Relaxed structures from a DFT study of these cases:
- N on O's site with added F near the interface of amorphous Al2O3 on amorphous InGaZnO4
- N on O's site near the interface of amorphous Al2O3 on amorphous InGaZnO4

They can include metastable forms and reference structures, such as a clean host or a free molecule. Learned potentials proposed many of the starting structures, and made any amorphous part.

A periodic cell (Al52Ga20In20NO157Zn20, charge +3), relaxed in r2SCAN:
270
Lattice="11 0 0 0 11 0 0 0 25.6374" pbc="T T T"
O 7.539 9.46 0.24
Ga 8.291 3.735 0.285
O 0.254 9.899 0.254
In 2.586 3.908 0.513
Zn 6.931 0.239 0.704
Zn 3.545 0.478 0.679
O 5.674 7.178 0.677
In 9.384 9.066 1.02
Ga 5.684 5.289 1.069
O 8.98 5.277 1.143
In 3.561 7.487 1.123
O 5.817 3.225 1.165
In 10.944 6.115 1.158
O 1.375 7.695 1.165
O 3.829 5.353 1.382
O 9.088 2.622 1.567
Zn 10.979 2.888 1.633
O 3.137 2.134 1.73
O 3.282 9.838 1.718
O 0.429 0.964 1.757
Zn 1.411 9.614 1.844
O 0.943 4.438 2.227
O 5.748 0.258 2.39
O 8.732 10.607 2.425
Ga 5.579 2.097 2.525
O 9.619 7.523 2.526
O 6.39 5.578 2.874
Zn 8.401 5.865 2.93
Ga 10.302 0.326 3.033
O 4.289 7.718 3.146
Zn 8.67 2.923 3.381
Ga 2.777 1.994 3.512
O 0.314 9.727 3.479
In 4.233 9.898 3.573
O 7.007 2.14 3.749
O 1.045 6.715 3.774
O 4.514 2.727 3.935
Zn 4.962 4.727 3.939
Ga 1.391 4.886 3.981
Ga 10.684 7.956 3.964
In 7.354 10.944 4.088
O 9.338 4.457 4.338
Zn 2.871 7.128 4.328
In 6.022 7.374 4.331
O 9.973 1.501 4.412
O 2.89 0.41 4.473
O 1.59 2.985 4.489
O 3.196 5.19 4.611
O 5.979 9.455 4.596
O 7.954 6.952 4.953
Zn 1.45 10.036 5.028
O 2.941 8.844 5.202
Zn 10.713 3.247 5.339
Ga 5.839 2.476 5.416
O 6.19 4.306 5.52
O 8.736 10.069 5.473
O 10.683 8.153 5.768
O 6.82 1.016 5.936
O 0.83 4.867 5.978
In 8.199 5.088 5.961
O 5.101 6.882 6.194
In 2.731 3.861 6.311
In 9.785 0.594 6.395
Zn 2.93 0.782 6.585
O 4.317 2.25 6.555
In 8.685 8.288 6.598
Zn 0.33 6.558 6.738
O 0.789 10.766 6.696
O 9.903 2.65 7.035
In 3.848 8.285 7.007
O 9.4 6.354 7.35
Zn 5.65 5.385 7.393
O 4.245 10.401 7.417
In 6.443 10.813 7.529
O 1.976 2.306 7.554
O 1.72 7.725 7.67
O 7.436 4.463 7.838
O 3.974 4.46 7.869
O 7.023 8.826 7.858
Ga 0.815 9.359 7.896
O 8.514 0.468 8.108
Ga 4.35 2.492 8.48
In 8.118 2.575 8.478
O 6.11 1.729 8.637
In 0.392 3.171 8.632
O 10.088 9.147 8.591
Zn 8.668 5.517 8.985
O 4.07 8.319 9.146
O 5.509 6.029 9.343
Ga 3.922 10.203 9.332
O 1.907 9.87 9.361
O 3.629 1.037 9.591
O 9.554 3.871 9.578
O 1.737 4.512 9.579
In 6.214 7.974 9.629
Ga 3.84 5.108 9.655
Zn 2.159 7.77 9.693
O 10.942 1.418 9.766
In 9.463 0.009 9.928
Zn 1.686 0.727 9.973
O 8.286 7.08 10.126
Ga 9.891 8.034 10.09
O 4.364 3.401 10.165
O 5.696 10.145 10.24
O 0.417 7.135 10.43
Zn 6.268 1.078 10.491
O 8.131 1.56 10.566
O 3.095 6.33 10.942
In 1.04 5.375 11.327
O 9.736 9.466 11.295
Ga 3.69 2.331 11.488
In 9.387 2.905 11.551
O 2.124 1.458 11.711
Zn 7.754 6.374 11.935
O 3.461 9.262 11.91
Ga 4.147 7.464 11.984
O 5.979 7.68 11.987
O 5.189 1.292 12.155
O 0.043 3.865 12.263
O 8.252 4.598 12.283
Zn 5.081 10.312 12.261
O 10.121 1.256 12.831
O 3.787 3.662 12.864
N 5.296 3.889 12.916
Ga 0.967 1.255 13.092
Ga 9.861 8.992 13.087
O 8.382 7.814 13.163
O 0.587 8.207 13.382
Ga 2.285 9.123 13.372
O 5.468 5.114 13.535
O 3.324 7.253 13.591
Ga 5.883 2.233 13.665
Zn 3.255 5.273 13.745
O 1.188 5.538 13.659
Ga 6.703 8.307 13.737
O 7.685 2.448 13.886
O 6.215 10.09 13.885
O 1.514 10.729 13.944
Al 8.151 4.188 13.973
Al 0.303 4.026 14.075
O 1.232 2.575 14.287
O 9.553 9.988 14.57
Al 0.707 6.95 14.665
In 9.271 1.126 14.794
O 9.674 3.88 14.766
O 7.592 5.57 14.922
O 3.133 9.224 15.085
O 5.252 1.433 15.232
O 5.753 7.523 15.165
Al 5.796 5.589 15.397
O 10.185 7.2 15.499
Al 3.634 7.536 15.493
Al 6.141 10.894 15.521
O 4.02 5.751 15.586
Al 1.986 10.43 15.72
O 3.088 3.458 15.903
O 1.932 6.846 15.875
Al 9.859 8.964 16.01
O 7.754 0.35 16.109
Al 1.459 2.534 16.093
O 0.727 4.299 16.089
Al 8.615 6.503 16.092
O 2.305 1.018 16.307
Al 2.438 5.087 16.293
O 8.195 8.281 16.299
O 10.585 1.905 16.354
Al 4.596 2.724 16.377
O 5.859 4.018 16.382
O 0.492 9.633 16.378
Al 9.89 3.587 16.666
O 5.53 9.717 16.68
Al 6.51 8.161 16.885
O 8.994 5.122 17.14
O 8.114 2.808 17.17
O 6.773 6.328 17.25
O 3.986 7.698 17.362
Al 7.282 4.361 17.465
Al 7.884 1.147 17.716
O 2.75 10.153 17.657
O 4.352 1.95 17.914
Al 4.25 9.353 17.87
O 2.523 5.228 18.019
O 1.548 2.582 18.075
Al 0.985 9.565 18.107
Al 2.658 1.064 18.16
Al 2.762 6.912 18.433
O 10.331 3.487 18.498
O 6.494 0.495 18.612
O 1.385 7.951 18.628
O 10.195 9.078 18.564
O 9.334 0.787 18.68
Al 10.9 1.778 18.692
Al 1.145 4.295 18.743
O 6.699 8.461 18.659
O 0.895 0.201 18.834
O 0.097 5.732 18.909
Al 7.192 6.743 19.098
O 7.436 4.714 19.228
Al 9.43 5.025 19.204
O 8.925 6.817 19.303
Al 10.682 7.424 19.3
Al 5.158 1.499 19.469
O 4.564 9.35 19.649
Al 9.481 10.296 19.64
Al 6.394 9.938 19.789
O 3.381 0.884 19.867
O 3.47 6.747 20.03
O 5.956 6.367 20.327
O 1.859 4.233 20.421
O 0.449 1.905 20.464
O 6.009 2.789 20.457
O 8.001 10.147 20.495
Al 0.973 0.184 20.738
Al 6.161 4.606 20.769
Al 4.863 7.745 20.787
O 5.6 0.341 20.878
O 9.751 4.696 20.937
O 2.078 9.764 20.864
O 0.098 7.466 21.027
Al 3.775 10.473 20.958
Al 2.951 5.463 21.119
O 10.436 10.372 21.084
Al 1.283 2.971 21.531
O 6.222 8.758 21.461
O 4.387 4.554 21.654
Al 6.608 1.651 21.825
Al 0.048 5.769 21.822
Al 1.669 8.166 21.788
O 3.619 8.257 22.041
Al 7.606 9.606 22.136
O 1.816 6.276 22.201
O 8.271 2.33 22.265
O 7.188 4.84 22.294
Al 8.876 4.178 22.397
O 2.686 2.441 22.533
O 0.994 0.47 22.551
O 0.398 3.954 22.66
O 3.883 10.939 22.765
Al 4.144 3.349 22.926
Al 10.605 10.23 22.878
O 7.008 0.092 23.022
O 9.067 9.066 23.003
O 5.608 2.371 23.141
O 9.774 5.913 23.102
Al 2.473 0.831 23.324
O 0.775 8.859 23.291
O 5.026 6.439 23.623
Al 6.58 5.748 23.698
Al 4.135 7.906 23.665
Al 9.273 7.443 23.762
Al 5.362 10.824 23.752
Al 8.687 1.689 23.881
O 10 0.52 24.21
O 9.313 3.518 24.237
O 7.577 7.151 24.212
O 5.35 9.121 24.266
Al 0.096 3.919 24.355
O 4.055 3.458 24.701
O 2.831 8.051 24.82
O 2.147 0.499 24.986
Al 5.708 2.624 25.022
Al 1.041 8.381 25.02
O 6.699 4.607 25.104
O 7.486 1.936 25.192
O 1.003 5.124 25.247
O 10.267 7.637 25.234
Al 6.535 8.2 25.205
O 5.192 0.79 25.258
O 0.621 2.567 25.368
Al 0.439 0.73 25.504

A periodic cell (Al52Ga20In20NO157Zn20, charge +3, net moment 2 μB), relaxed in r2SCAN:
270
Lattice="11 0 0 0 11 0 0 0 25.6374" pbc="T T T"
Ga 8.292 3.75 0.31
O 7.565 9.488 0.253
O 0.262 9.92 0.272
In 2.586 3.959 0.505
O 5.679 7.197 0.641
Zn 6.927 0.261 0.67
Zn 3.536 0.528 0.671
Ga 5.701 5.319 1.065
O 8.971 5.324 1.092
In 3.572 7.518 1.102
In 9.401 9.083 1.065
O 5.858 3.251 1.173
In 10.945 6.145 1.155
O 1.387 7.719 1.159
O 3.848 5.384 1.375
O 9.094 2.654 1.602
Zn 10.993 2.91 1.638
O 3.325 9.833 1.644
O 3.113 2.197 1.652
O 0.437 0.986 1.765
Zn 1.45 9.634 1.857
O 0.928 4.491 2.198
O 5.821 0.286 2.376
Ga 5.751 2.125 2.55
O 8.796 10.599 2.494
O 9.63 7.544 2.563
O 6.408 5.598 2.863
Zn 8.452 5.813 2.93
Ga 10.369 0.325 3.077
O 4.312 7.727 3.118
Ga 2.834 2.022 3.438
Zn 8.825 2.898 3.478
O 0.381 9.739 3.521
In 4.279 9.908 3.515
O 7.125 2.135 3.799
O 1.038 6.743 3.772
O 4.578 2.723 3.891
Zn 4.958 4.739 3.905
Ga 1.327 4.899 3.976
Ga 10.707 7.996 4.003
In 7.375 10.943 4.103
O 2.94 0.403 4.269
O 9.366 4.55 4.255
Zn 2.865 7.153 4.267
In 6.06 7.357 4.289
O 1.652 3.028 4.38
O 10.087 1.465 4.5
O 3.203 5.224 4.594
O 6.012 9.431 4.552
O 7.941 6.922 5.04
Zn 1.589 10.191 5.014
O 2.953 8.851 5.167
Ga 5.76 2.473 5.434
O 6.167 4.287 5.502
Zn 0.092 2.958 5.617
O 8.675 10.057 5.562
O 10.658 8.165 5.823
O 6.683 0.992 5.932
O 0.827 4.888 5.913
In 8.291 5 5.944
O 5.13 6.861 6.155
In 2.776 4.004 6.325
In 9.777 0.532 6.464
O 4.184 2.34 6.593
In 8.656 8.223 6.634
Zn 0.282 6.524 6.714
O 0.853 10.751 6.743
In 3.882 8.271 6.932
Zn 2.743 0.892 7.009
O 9.74 2.611 7.048
O 1.515 2.493 7.149
Zn 5.707 5.365 7.268
O 4.269 10.362 7.344
O 9.396 6.291 7.401
In 6.418 10.763 7.509
O 1.751 7.636 7.621
O 7.42 4.394 7.777
Ga 0.824 9.252 7.841
O 7.066 8.822 7.944
O 4.007 4.53 8.007
O 8.441 0.403 8.14
In 8.054 2.518 8.486
Ga 4.404 2.564 8.507
O 10.147 9.072 8.64
O 6.06 1.712 8.659
In 0.22 3.027 8.723
Zn 8.524 5.492 9.014
O 3.281 1.086 9.068
O 4.177 8.267 9.051
Ga 3.892 10.189 9.219
O 1.966 9.72 9.339
O 5.928 6.006 9.361
O 9.414 3.794 9.639
Zn 2.253 7.612 9.588
O 10.893 1.182 9.658
In 6.254 8.04 9.71
Ga 4.364 5.169 9.781
O 1.657 3.907 9.944
In 9.342 10.897 9.964
Zn 1.595 0.48 10.054
Ga 10.048 7.947 10.141
O 8.401 7.077 10.203
O 5.519 10.24 10.243
O 4.425 3.357 10.27
O 0.535 6.949 10.414
Zn 6.119 1.183 10.556
O 8.044 1.478 10.607
O 3.274 6.328 10.754
Ga 2.815 2.944 11.136
O 9.814 9.4 11.338
In 1.076 5.265 11.538
In 9.226 2.838 11.636
O 2.123 1.34 11.676
Zn 7.99 6.426 12.003
Ga 4.097 7.463 11.982
O 5.937 7.75 12.002
O 3.376 9.224 11.954
O 5.136 1.312 12.191
O 10.97 3.61 12.28
O 5.624 4.793 12.349
Zn 4.907 10.401 12.294
O 8.29 4.631 12.408
O 2.674 4.179 12.46
O 10.04 1.113 12.862
Ga 0.896 1.291 13.047
Ga 9.824 9.076 13.17
O 8.347 7.879 13.26
N 5.453 4.144 13.388
O 0.542 8.273 13.45
Ga 2.177 9.19 13.358
Ga 5.843 2.149 13.597
O 0.569 5.622 13.632
O 3.388 7.015 13.568
Ga 6.626 8.352 13.74
O 7.627 2.425 13.847
Zn 3.549 4.999 13.831
O 6.127 10.127 13.915
O 1.517 10.802 13.956
Al 0.159 3.977 14.061
Al 8.06 4.161 14.068
O 1.088 2.524 14.348
Al 0.6 6.97 14.692
O 9.544 9.991 14.706
In 9.28 1.118 14.855
O 9.567 3.749 14.864
O 7.474 5.574 14.979
O 3.091 9.169 15.021
O 5.25 1.521 15.249
O 5.733 7.586 15.231
Al 3.639 7.49 15.401
Al 6.095 10.94 15.533
O 4.12 5.7 15.581
O 10.183 7.23 15.677
Al 2.011 10.441 15.707
O 3.084 3.47 15.816
O 1.955 6.754 15.755
Al 5.858 5.734 15.853
O 7.711 0.358 16.127
Al 1.429 2.511 16.109
O 0.69 4.269 16.131
Al 8.594 6.525 16.139
Al 9.867 8.986 16.181
O 2.34 1.028 16.312
Al 2.388 5.068 16.267
Al 4.58 2.76 16.423
O 8.178 8.3 16.355
O 0.543 9.638 16.378
O 10.59 1.866 16.485
O 5.845 4.048 16.607
Al 9.887 3.572 16.714
O 5.493 9.777 16.714
Al 6.518 8.277 16.922
O 8.128 2.741 17.229
O 8.919 5.096 17.158
O 6.715 6.414 17.318
O 3.953 7.686 17.33
Al 7.317 4.231 17.606
O 2.761 10.158 17.65
Al 7.864 1.091 17.752
O 4.331 1.967 17.941
Al 4.232 9.331 17.888
O 2.524 5.224 17.99
O 1.562 2.591 18.073
Al 1.024 9.574 18.095
Al 2.656 1.066 18.173
Al 2.765 6.899 18.435
O 10.319 3.493 18.531
O 10.174 9.077 18.472
O 6.465 0.493 18.643
Al 10.882 1.762 18.643
O 1.384 7.947 18.602
O 9.322 0.748 18.689
Al 1.139 4.291 18.737
O 6.703 8.51 18.693
O 0.899 0.203 18.817
O 0.09 5.735 18.874
Al 7.189 6.789 19.136
Al 9.436 5.041 19.238
O 7.456 4.726 19.296
O 8.927 6.838 19.288
Al 10.694 7.422 19.272
Al 5.134 1.502 19.498
Al 9.471 10.262 19.636
O 4.548 9.341 19.661
Al 6.373 9.957 19.832
O 3.368 0.872 19.88
O 3.465 6.746 20.033
O 5.95 6.38 20.336
O 0.442 1.91 20.436
O 1.845 4.248 20.416
O 6.006 2.797 20.458
O 7.998 10.15 20.511
Al 0.964 0.195 20.72
Al 6.148 4.617 20.802
Al 4.854 7.75 20.809
O 2.055 9.762 20.842
O 5.585 0.348 20.901
O 9.757 4.727 20.956
O 0.103 7.47 21
Al 3.75 10.453 20.98
Al 2.941 5.467 21.128
O 10.446 10.344 21.06
Al 1.263 2.975 21.521
O 6.216 8.77 21.469
O 4.379 4.556 21.648
Al 6.613 1.661 21.836
Al 0.05 5.787 21.842
Al 1.655 8.183 21.791
O 3.61 8.305 22.033
O 1.816 6.299 22.204
Al 7.599 9.617 22.157
O 8.273 2.348 22.265
O 7.187 4.861 22.303
Al 8.875 4.2 22.415
O 0.983 0.486 22.525
O 2.675 2.458 22.525
O 0.397 3.969 22.658
O 3.862 10.952 22.771
Al 4.138 3.355 22.93
Al 10.599 10.246 22.872
O 7.001 0.108 23.024
O 9.068 9.083 23.003
O 5.604 2.384 23.138
O 9.777 5.943 23.112
Al 2.452 0.851 23.319
O 0.767 8.876 23.288
O 5.026 6.476 23.55
Al 6.573 5.779 23.702
Al 4.14 7.942 23.659
Al 9.274 7.468 23.781
Al 5.35 10.859 23.751
Al 8.704 1.721 23.886
O 10.002 0.533 24.2
O 9.309 3.543 24.232
O 7.573 7.183 24.204
O 5.36 9.152 24.263
Al 0.094 3.936 24.358
O 4.064 3.494 24.695
O 2.828 8.066 24.798
O 2.131 0.514 24.975
Al 5.714 2.662 25.026
Al 1.043 8.41 25.027
O 6.687 4.626 25.091
O 7.496 1.96 25.192
O 1.006 5.15 25.227
O 10.269 7.67 25.245
Al 6.553 8.241 25.208
O 5.192 0.825 25.252
O 0.595 2.579 25.363
Al 0.434 0.748 25.518

A periodic cell (Al52Ga20In20NO157Zn20, charge +1), relaxed in r2SCAN:
270
Lattice="11 0 0 0 11 0 0 0 25.6374" pbc="T T T"
O 7.581 9.475 0.233
Ga 8.305 3.734 0.323
O 0.279 9.906 0.257
In 2.581 3.926 0.509
Zn 6.939 0.242 0.671
Zn 3.559 0.511 0.668
O 5.716 7.185 0.681
Ga 5.701 5.292 1.082
O 8.989 5.298 1.118
In 3.584 7.495 1.079
O 1.396 7.703 1.143
In 9.413 9.071 1.063
O 5.853 3.205 1.192
In 10.962 6.123 1.165
O 3.847 5.367 1.337
O 3.1 2.168 1.65
O 9.08 2.626 1.616
Zn 10.98 2.873 1.639
O 3.349 9.798 1.611
O 0.422 0.954 1.762
Zn 1.473 9.623 1.845
O 0.944 4.436 2.18
O 5.832 0.252 2.36
O 9.645 7.52 2.539
O 8.809 10.569 2.496
Ga 5.795 2.083 2.58
O 6.402 5.523 2.874
Zn 8.467 5.78 2.967
Ga 10.383 0.279 3.104
O 4.313 7.673 3.091
Ga 2.84 1.974 3.437
Zn 8.844 2.83 3.509
O 0.407 9.695 3.504
In 4.293 9.851 3.494
O 1.046 6.671 3.701
O 7.153 2.052 3.845
O 4.589 2.641 3.909
Zn 4.979 4.657 3.957
Ga 1.327 4.831 3.972
Ga 10.739 7.946 3.97
In 7.392 10.885 4.144
O 2.931 0.329 4.211
Zn 2.87 7.074 4.224
O 9.391 4.49 4.259
In 6.061 7.284 4.271
O 1.645 2.967 4.377
O 10.109 1.42 4.524
O 6.043 9.347 4.478
O 3.203 5.151 4.583
O 7.957 6.832 4.989
Zn 1.604 10.13 5.026
O 2.946 8.769 5.12
Ga 5.713 2.381 5.501
O 6.172 4.186 5.518
O 8.761 10.031 5.525
Zn 0.102 2.906 5.64
O 10.666 8.079 5.775
O 0.832 4.861 5.9
O 6.571 0.854 5.962
In 8.329 4.93 5.963
O 5.098 6.769 6.111
In 2.764 3.989 6.366
In 9.788 0.495 6.536
O 4.135 2.317 6.634
In 8.681 8.177 6.583
Zn 0.281 6.486 6.745
O 0.871 10.698 6.739
In 3.87 8.204 6.898
Zn 2.709 0.856 7.044
O 9.69 2.604 7.04
O 1.486 2.486 7.182
Zn 5.706 5.304 7.26
O 4.164 10.297 7.279
O 9.4 6.238 7.406
O 1.737 7.603 7.637
In 6.359 10.71 7.639
O 7.418 4.374 7.768
O 7.03 8.704 7.766
Ga 0.846 9.243 7.907
O 4.008 4.523 8.04
O 8.399 0.373 8.159
In 8.001 2.497 8.524
Ga 4.336 2.551 8.586
O 10.133 9.047 8.59
O 6.013 1.779 8.71
In 0.133 3.011 8.739
O 4.178 8.189 9.009
O 3.287 1.007 9.058
Zn 8.473 5.478 9.052
Ga 3.873 10.102 9.171
O 10.948 1.046 9.416
O 5.994 5.951 9.367
O 1.965 9.662 9.402
Zn 2.248 7.487 9.602
In 6.299 8.009 9.61
O 9.332 3.757 9.691
Ga 4.423 5.157 9.836
O 5.695 10.2 9.799
O 1.438 4.027 9.963
In 9.354 10.936 10.009
Zn 1.636 0.477 10.072
Ga 10.021 7.981 10.128
O 8.372 7.128 10.167
O 4.228 3.373 10.329
O 0.476 6.939 10.416
Zn 6.082 1.022 10.568
O 7.997 1.439 10.591
O 3.371 6.344 10.769
Ga 2.591 3.15 11.2
O 9.881 9.43 11.318
O 2.025 1.465 11.639
In 0.613 5.24 11.601
In 8.97 2.828 11.776
Ga 4.187 7.507 11.949
O 3.452 9.281 11.919
Zn 7.916 6.559 12.031
O 6.021 7.742 12.002
O 5.119 1.197 12.166
O 10.811 3.441 12.364
O 8.431 4.814 12.377
O 2.267 4.329 12.546
Zn 4.684 10.492 12.737
O 9.981 0.912 12.797
Ga 0.81 1.256 13.001
N 5.21 4.118 13.092
O 8.398 8.048 13.23
Ga 9.861 9.258 13.196
Ga 2.215 9.03 13.338
Ga 5.722 2.364 13.439
O 3.326 7.168 13.502
O 0.505 8.283 13.475
O 7.607 2.509 13.584
Zn 3.627 5.022 13.613
O 0.125 5.639 13.671
Ga 6.691 8.399 13.768
O 1.599 10.759 13.813
O 6.192 4.882 13.88
Al 7.952 4.339 14.022
O 6.15 10.143 13.989
Al 0.057 3.935 14.145
O 0.924 2.403 14.388
Al 0.485 6.966 14.712
In 9.244 1.24 14.815
O 9.582 10.092 14.791
O 9.425 3.596 14.913
O 3.142 9.209 15.018
O 7.813 5.768 15.111
O 5.276 1.559 15.167
O 5.775 7.591 15.207
Al 3.64 7.49 15.375
O 4.121 5.73 15.494
Al 5.942 5.681 15.529
Al 6.122 0.026 15.554
O 1.939 6.747 15.643
Al 2.007 10.487 15.575
O 3.066 3.445 15.806
O 10.265 7.349 15.89
O 0.674 4.273 16.026
O 7.721 0.506 16.134
Al 1.428 2.517 16.109
Al 2.446 5.078 16.155
O 2.341 1.022 16.281
Al 4.626 2.803 16.329
Al 8.69 6.639 16.335
Al 9.9 9.096 16.281
O 8.197 8.41 16.435
O 0.614 9.716 16.366
O 5.877 4.096 16.536
O 10.587 1.882 16.597
O 5.536 9.806 16.712
Al 9.83 3.564 16.76
Al 6.516 8.254 16.897
O 8.11 2.859 17.347
O 9.014 5.145 17.282
O 6.774 6.404 17.325
O 3.94 7.723 17.297
Al 7.286 4.406 17.579
O 2.834 10.229 17.728
Al 7.88 1.186 17.775
O 4.393 2.001 17.875
O 2.5 5.256 17.901
Al 4.277 9.352 17.875
Al 2.724 1.106 18.125
O 1.611 2.61 18.057
Al 1.112 9.638 18.063
Al 2.761 6.915 18.384
O 10.195 9.14 18.417
O 6.495 0.521 18.648
Al 10.913 1.783 18.601
O 10.394 3.534 18.555
O 1.404 7.998 18.583
O 9.322 0.804 18.725
Al 1.171 4.311 18.715
O 6.646 8.507 18.696
O 0.903 0.221 18.833
O 0.149 5.781 18.944
Al 7.191 6.807 19.143
Al 9.469 5.083 19.201
Al 10.721 7.48 19.245
O 7.437 4.804 19.318
O 8.949 6.903 19.259
Al 5.171 1.561 19.456
Al 9.495 10.299 19.615
O 4.556 9.384 19.674
Al 6.386 9.986 19.812
O 3.413 0.962 19.856
O 3.48 6.754 19.977
O 0.464 1.927 20.434
O 1.903 4.243 20.387
O 5.965 6.431 20.386
O 6.023 2.838 20.458
O 8.019 10.122 20.485
Al 0.968 0.218 20.715
Al 6.177 4.659 20.8
Al 4.851 7.797 20.778
O 5.609 0.393 20.889
O 9.744 4.772 20.935
O 2.104 9.813 20.863
Al 3.784 10.552 20.936
O 0.105 7.545 20.986
Al 2.959 5.491 21.095
O 10.455 10.358 21.057
Al 1.289 2.997 21.5
O 6.197 8.817 21.493
O 4.392 4.591 21.663
Al 6.619 1.695 21.826
Al 0.035 5.837 21.786
Al 1.676 8.208 21.778
O 3.603 8.228 22.038
Al 7.614 9.629 22.138
O 1.795 6.297 22.151
O 8.29 2.356 22.258
O 7.208 4.863 22.32
Al 8.905 4.21 22.405
O 0.988 0.493 22.533
O 2.687 2.47 22.528
O 0.372 3.955 22.633
O 3.883 10.959 22.754
Al 4.15 3.375 22.931
Al 10.612 10.248 22.865
O 7.02 0.117 23.017
O 9.075 9.085 22.997
O 5.622 2.408 23.138
O 9.795 5.96 23.093
Al 2.466 0.854 23.312
O 0.78 8.879 23.283
O 5.04 6.446 23.647
Al 6.593 5.757 23.729
Al 4.151 7.913 23.657
Al 5.369 10.835 23.734
Al 9.282 7.472 23.776
Al 8.707 1.717 23.878
O 10.004 0.527 24.197
O 9.314 3.546 24.237
O 7.59 7.166 24.215
Al 0.104 3.923 24.341
O 5.364 9.134 24.266
O 4.069 3.473 24.702
O 2.832 8.049 24.784
O 2.148 0.511 24.97
Al 5.72 2.642 25.033
Al 1.049 8.395 25.019
O 6.7 4.604 25.12
O 5.205 0.806 25.232
O 7.506 1.948 25.189
O 1.011 5.135 25.218
O 10.278 7.659 25.239
Al 6.559 8.22 25.213
O 0.595 2.564 25.356
Al 0.445 0.732 25.512
